Relaxed surfaces of HgCd3Ta4O14 (R-3m)

Miller indices refer to the conventional cell with roughly a = 7.4 Å, c = 17.9 Å. A slab's termination, or an adsorbate's site, needn't be the most stable one. Unless it was free, the lattice is the bulk crystal's, which may come from another functional.

A (11-20) slab (9 Cd, 3 Hg, 42 O and 12 Ta atoms), relaxed in r2SCAN:
66
Lattice="7.3249 0 0 -0.1572 10.4132 0 0 0 26.9228" pbc="T T F"
O 6.778 6.846 7.265
O 3.701 6.76 7.507
Cd 1.553 7.057 7.757
Ta 5.273 7.691 7.998
O 4.07 9.314 8.199
O 6.646 9.231 8.295
O 1.701 10.316 9.32
O 5.537 0.765 9.695
Ta 3.612 10.309 9.734
Ta 7.132 10.282 9.746
O 1.912 3.383 9.778
Cd 3.507 5.038 9.823
Hg 7.228 5.087 9.811
O 5.356 7.154 9.774
O 1.649 6.347 9.875
O 5.436 4.093 10.007
O 3.354 1.361 11.043
O 3.86 9.032 11.038
O 0.352 1.318 11.123
O 6.909 9.038 11.098
Ta 1.839 2.545 11.414
Cd 5.493 2.502 11.505
Cd 1.726 7.634 11.745
Ta 5.409 7.711 11.692
O 0.406 3.846 12.08
O 3.187 3.904 12.064
O 3.972 6.552 12.059
O 6.805 6.551 12.106
Hg 3.641 0.112 13.461
Cd 0.178 0.255 13.461
O 5.484 1.301 13.461
O 1.829 1.878 13.461
O 5.434 4.58 13.461
Ta -0.018 5.032 13.461
Ta 3.58 5.083 13.461
O 1.753 5.961 13.461
O 5.411 8.566 13.461
O 1.751 9.129 13.461
O 0.406 3.846 14.843
O 6.805 6.551 14.817
O 3.187 3.904 14.859
O 3.972 6.552 14.864
Cd 1.726 7.634 15.178
Ta 5.409 7.711 15.231
Cd 5.493 2.502 15.418
Ta 1.839 2.545 15.509
O 0.352 1.318 15.8
O 6.909 9.038 15.824
O 3.354 1.361 15.88
O 3.86 9.032 15.884
O 5.436 4.093 16.916
O 1.649 6.347 17.047
O 1.912 3.383 17.145
Cd 3.507 5.038 17.1
Hg 7.228 5.087 17.111
O 5.356 7.154 17.148
O 5.537 0.765 17.228
Ta 3.612 10.309 17.189
Ta 7.132 10.282 17.177
O 1.701 10.316 17.603
O 6.646 9.231 18.628
O 4.07 9.314 18.723
Ta 5.273 7.691 18.924
Cd 1.553 7.057 19.165
O 3.701 6.76 19.416
O 6.778 6.846 19.657

A (10-11) slab (12 Cd, 4 Hg, 56 O and 16 Ta atoms), relaxed in r2SCAN with the first 32 atoms held:
88
Lattice="7.4031 0 0 0 12.6416 0 0 0 26.978" pbc="T T F"
Ta 1.851 0.993 11.579
Ta 5.552 0.993 11.579
Ta 0 4.153 11.579
Cd 3.702 4.153 11.579
Ta 1.851 7.314 11.579
Ta 5.552 7.314 11.579
Cd 0 10.474 11.579
Ta 3.702 10.474 11.579
O 0 0.414 11.944
O 3.702 6.735 11.944
O 1.429 2.867 11.994
O 5.974 2.867 11.994
O 2.273 9.187 11.994
O 5.131 9.187 11.994
O 2.31 0.756 13.484
O 5.093 0.756 13.484
O 0 4.603 13.494
O 1.392 7.077 13.484
O 6.011 7.077 13.484
O 3.702 10.923 13.494
O 3.702 4.16 13.853
O 0 10.48 13.853
Cd 1.851 3.069 14.596
Cd 5.552 3.069 14.596
Ta 0 6.23 14.596
Hg 3.702 6.23 14.596
Cd 1.851 9.39 14.596
Cd 5.552 9.39 14.596
Hg 0 12.55 14.596
Ta 3.702 12.55 14.596
O 0 1.979 15.34
O 3.702 8.3 15.34
O 3.743 8.292 7.03
O 6.393 3.128 7.417
O 0.01 0.294 7.625
O 3.688 0.125 8.091
O 0.047 6.372 8.057
Ta 7.23 1.931 8.527
Hg 3.653 2.146 8.528
Hg 0 8.381 8.535
Cd 5.809 5.005 8.567
Cd 5.56 11.736 8.607
Cd 1.762 11.851 8.634
Cd 1.73 5.233 8.799
Ta 3.727 8.363 8.776
O 3.672 4.177 9.17
O 7.364 10.388 9.209
O 3.736 10.112 9.491
O 5.871 1.337 9.648
O 2.265 7.468 9.567
O 5.164 7.451 9.556
O 1.412 1.354 9.671
O 0.177 3.67 9.664
O 5.965 5.438 11.101
O 2.264 11.733 11.096
O 5.14 11.748 11.091
O 3.705 1.56 11.224
O 1.464 5.45 11.173
O 0.002 7.884 11.172
O 5.972 5.157 15.64
O 1.376 5.466 15.632
O 3.917 1.426 15.686
O 5.072 11.435 15.665
O 2.289 11.711 15.693
O 7.064 7.757 15.753
O 0.911 9.744 16.439
O 2.35 3.272 17.17
O 3.864 5.749 17.393
Cd 0.338 2.081 17.545
Ta 5.724 5.083 17.505
Ta 5.296 11.338 17.527
O 7.104 11.903 17.538
Cd 3.829 8.12 17.582
Ta 1.639 11.238 17.575
O 5.116 3.241 17.711
Ta 0.124 8.418 17.674
O 1.615 7.22 17.843
O 5.735 9.424 17.801
O 1.972 0.514 17.944
O 0.075 4.388 17.934
Ta 1.968 5.156 17.88
O 3.415 10.582 17.935
Ta 3.596 1.934 18.052
O 6.285 6.831 18.137
O 4.738 0.314 18.246
O 0.888 9.81 18.791
O 2.254 5.048 19.57
O 3.318 2.3 19.703

A (0001) slab (6 Cd, 2 Hg, 28 O and 8 Ta atoms), relaxed in r2SCAN with the first 17 atoms held:
44
Lattice="7.4031 0 0 -3.7015 6.4112 0 0 0 27.2183" pbc="T T F"
O 2.273 1.312 11.495
O 5.131 1.312 11.495
O 3.702 3.787 11.495
O 0 1.607 12.977
O -2.31 5.608 12.977
O 2.31 5.608 12.977
Ta 1.851 1.069 13.399
Ta 5.552 1.069 13.399
Hg 0 4.274 13.399
Ta 3.702 4.274 13.399
O 3.702 0.53 13.82
O 2.31 2.941 13.82
O 5.093 2.941 13.82
O 1.429 0.825 15.302
O 5.974 0.825 15.302
O 3.702 4.761 15.302
O 0 4.274 15.598
Hg 1.177 1.274 8.776
O 2.403 2.887 8.945
O 3.805 0.405 9.404
O 5.309 3.033 9.5
O 3.728 6.281 9.686
Ta 3.772 2.138 10.137
Cd 1.715 5.514 10.359
Cd -1.916 5.163 10.526
Cd -0.357 2.268 10.751
O 0.038 4.351 11.292
Cd 3.703 0.061 16.212
Cd 1.907 3.174 16.207
Cd 5.502 3.175 16.218
Ta -3.699 6.41 16.296
O 3.705 2.136 16.738
O 0.001 1.689 17.502
O -2.237 5.566 17.5
O 2.239 5.567 17.501
Ta 0.002 2.072 19.34
Ta -1.905 5.374 19.339
Ta 1.908 5.374 19.34
O -1.319 3.511 19.497
O 1.322 3.511 19.501
O 0.002 5.798 19.499
O 1.331 0.766 19.9
O 6.076 0.766 19.902
O 3.704 4.875 19.9

A (21-31) slab (15 Cd, 5 Hg, 70 O and 20 Ta atoms), relaxed in r2SCAN with the first 44 atoms held:
110
Lattice="7.3249 0 0 3.4266 16.0524 0 0 0 26.7591" pbc="T T F"
O 5.416 3.517 11.183
Ta 3.584 4.213 11.348
Ta 7.246 4.213 11.348
Cd 5.297 12.239 11.348
Ta 8.96 12.239 11.348
O 1.752 4.909 11.513
O 5.404 7.41 12.106
O 3.039 13.415 12.06
O 7.525 13.373 12.088
O 1.719 8.03 12.252
O 3.196 2.623 12.44
O 7.682 2.599 12.395
Ta 1.792 1.253 12.548
Cd 5.454 1.253 12.548
Hg 3.505 9.279 12.548
Cd 7.168 9.279 12.548
O 3.815 15.935 12.657
O 6.653 15.959 12.701
O 5.292 10.528 12.844
O 3.972 5.143 13.037
O 6.81 5.185 13.008
O 8.932 11.148 12.991
O 5.259 13.649 13.584
Cd 1.713 6.319 13.749
Ta 5.376 6.319 13.749
Ta 3.427 14.345 13.749
Ta 7.089 14.345 13.749
O 8.919 15.041 13.914
O 1.82 1.491 14.507
O 3.941 7.453 14.49
O 6.78 7.495 14.461
O 5.46 2.11 14.654
O 7.525 12.731 14.797
O 3.039 12.756 14.841
Cd 3.584 3.359 14.95
Hg 7.246 3.359 14.95
Cd 5.297 11.385 14.95
Ta 8.96 11.385 14.95
O 3.069 10.039 15.102
O 7.556 10.015 15.058
O 1.708 4.608 15.246
O 5.348 5.228 15.392
O 3.815 15.276 15.438
O 6.653 15.317 15.409
O 7.934 14.095 7.047
O 2.751 11.313 7.529
O 5.558 3.951 7.662
O 3.585 13.935 7.715
Hg 7.335 4.986 7.794
Ta 9.243 13.054 7.804
Cd 5.86 13.554 7.764
Cd 3.801 5.13 7.984
O 7.435 11.766 7.991
O 1.809 5.934 8.148
O 3.287 1.267 8.167
O 5.383 6.919 8.189
O 0.272 1.087 8.293
O 5.19 10.309 8.491
Cd 5.451 2.022 8.7
O 8.77 9.35 8.665
Ta 3.329 10.065 8.909
Ta 1.794 1.927 9.036
Ta 7.109 10.204 8.994
O 7.792 3.305 9.745
O 3.067 3.389 9.673
O 9.018 13.289 9.683
Cd 3.5 15.319 9.691
O 3.703 8.428 9.793
O 5.476 13.995 9.945
Ta 5.417 7.162 9.99
Cd 1.78 6.97 10.124
Hg 7.196 15.261 10.143
O 6.585 8.73 10.185
O 6.854 5.897 10.345
O 5.496 0.355 10.428
O 4.003 5.842 10.36
O 3.105 11.117 10.461
O 1.814 0.891 10.606
O 7.444 11.15 10.619
O 8.941 7.642 15.904
Cd 5.474 0.305 15.966
Ta 3.431 8.44 16.148
Ta 7.1 8.466 16.193
Ta 1.875 0.304 16.277
O 5.27 9.044 16.384
O 4.671 3.458 16.904
O 9.041 11.672 16.917
O 0.386 1.69 17.003
O 5.39 12.41 16.984
Cd 1.454 5.757 17.07
O 3.285 1.426 17.236
O 3.743 6.561 17.163
Ta 5.204 5.427 17.289
O 6.6 6.731 17.283
Cd 3.487 13.647 17.261
Hg 7.136 13.596 17.328
O 8.889 14.692 17.369
O 7.726 9.292 17.743
O 2.913 9.13 17.838
O 4.989 15.321 17.752
O 7.176 4.32 17.98
Ta 7.532 2.622 18.543
Ta 3.998 2.744 18.5
Ta 9.1 10.648 18.479
Cd 5.497 11.127 18.813
O 4.306 4.571 18.956
O 5.73 2.125 19.18
O 2.008 2.748 19.165
O 3.362 11.371 19.21
O 7.588 11.261 19.412

A (10-11) slab (18 Cd, 6 Hg, 84 O and 24 Ta atoms), relaxed in r2SCAN with the first 48 atoms held:
132
Lattice="12.6416 0 0 -6.3208 11.1046 0 0 0 26.978" pbc="T T F"
O 1.992 0 11.638
O 8.313 3.702 11.638
O 1.992 7.403 11.638
Hg 4.062 0 12.382
Ta 10.383 0 12.382
Cd 0.902 1.851 12.382
Cd 7.222 1.851 12.382
Ta 4.062 3.702 12.382
Hg 10.383 3.702 12.382
Cd 0.902 5.552 12.382
Cd 7.222 5.552 12.382
Ta -2.259 7.403 12.382
Hg 4.062 7.403 12.382
Cd 0.902 9.254 12.382
Cd 7.222 9.254 12.382
O 6.132 0 13.125
O -0.189 3.702 13.125
O 6.132 7.403 13.125
O 12.01 0 13.484
O 9.536 1.392 13.494
O 3.215 2.31 13.494
O 5.689 3.702 13.484
O 3.215 5.093 13.494
O -3.106 6.011 13.494
O -0.632 7.403 13.484
O -3.106 8.795 13.494
O 3.215 9.713 13.494
O 3.557 0 15.034
O 1.104 1.429 14.984
O 7.425 2.273 14.984
O 9.877 3.702 15.034
O 7.425 5.131 14.984
O 1.104 5.974 14.984
O 3.557 7.403 15.034
O 1.104 8.832 14.984
O -5.217 9.676 14.984
Cd 6.139 0 15.399
Ta 12.459 0 15.399
Ta 2.978 1.851 15.399
Ta 9.299 1.851 15.399
Cd -0.182 3.702 15.399
Ta 6.139 3.702 15.399
Ta 2.978 5.552 15.399
Ta 9.299 5.552 15.399
Ta -0.182 7.403 15.399
Cd 6.139 7.403 15.399
Ta -3.343 9.254 15.399
Ta 2.978 9.254 15.399
O 1.552 3.702 7.397
O 6.909 1.131 8.128
O 6.909 6.272 8.128
O 11.907 0.11 8.64
O -0.735 7.293 8.64
O -3.01 8.611 8.725
O 3.311 9.897 8.725
O 3.647 2.289 8.808
O 3.647 5.114 8.808
O 9.539 1.618 9.025
O -1.394 3.702 9.019
Ta 2.224 3.702 9.002
O -3.103 5.785 9.025
O 6.184 3.702 9.076
O 6.95 8.872 9.055
O 0.629 9.635 9.055
Ta 8.175 0.104 9.23
Ta 8.175 7.299 9.23
O 4.579 7.496 9.282
Ta -1.232 9.122 9.316
Ta 5.088 9.386 9.316
O -1.741 11.011 9.282
Ta 5.494 1.837 9.359
Ta 11.558 1.798 9.389
Cd 8.572 3.702 9.418
Ta -1.084 5.605 9.389
Ta 5.494 5.566 9.359
Cd 2.367 0.405 9.517
O 0.84 2.155 9.547
O 0.84 5.248 9.547
Cd 2.367 6.998 9.517
O 6.894 0.935 10.474
O 6.894 6.468 10.474
O -3.674 7.604 11.079
O -1.197 8.772 11.135
O 5.124 9.735 11.135
O 2.647 10.904 11.079
O 11.324 1.438 11.195
O 4.965 2.322 11.163
O 2.478 3.702 11.199
O 4.965 5.081 11.163
O -1.317 5.965 11.195
O 8.73 0.004 15.658
O 11.196 1.483 15.682
O 4.859 2.259 15.719
O 2.37 3.702 15.68
O 4.859 5.144 15.719
O -1.446 5.92 15.682
O -3.911 7.399 15.658
O -1.479 8.828 15.731
O 4.842 9.68 15.731
O 0.332 0.155 17.236
O 0.332 7.248 17.236
O 2.626 1.436 17.273
O 9.148 2.376 17.282
O 6.481 3.702 17.276
O 9.148 5.027 17.282
O 2.626 5.967 17.273
O 2.686 8.931 17.275
O -3.635 9.576 17.275
O 6.239 7.457 17.678
O -0.082 11.051 17.678
O -0.158 3.702 17.76
Cd 11.354 1.715 18.1
Cd -1.288 5.688 18.1
Hg 1.943 3.702 18.367
Ta 2.134 7.567 18.42
Ta -4.187 10.941 18.42
Hg 8.253 0.093 18.458
Ta 7.903 3.702 18.454
Hg 8.253 7.31 18.458
Cd 5.059 1.742 18.653
Cd 5.059 5.661 18.653
Cd -1.031 9.185 18.652
Cd 5.29 9.323 18.652
O 10.317 0.005 18.846
O 3.948 3.702 18.849
O -2.324 7.398 18.846
O 3.736 0.021 19.349
O 3.736 7.382 19.349
O 7.291 2.269 19.418
O 7.291 5.134 19.418
O 0.907 8.334 19.538
O -5.414 10.174 19.538
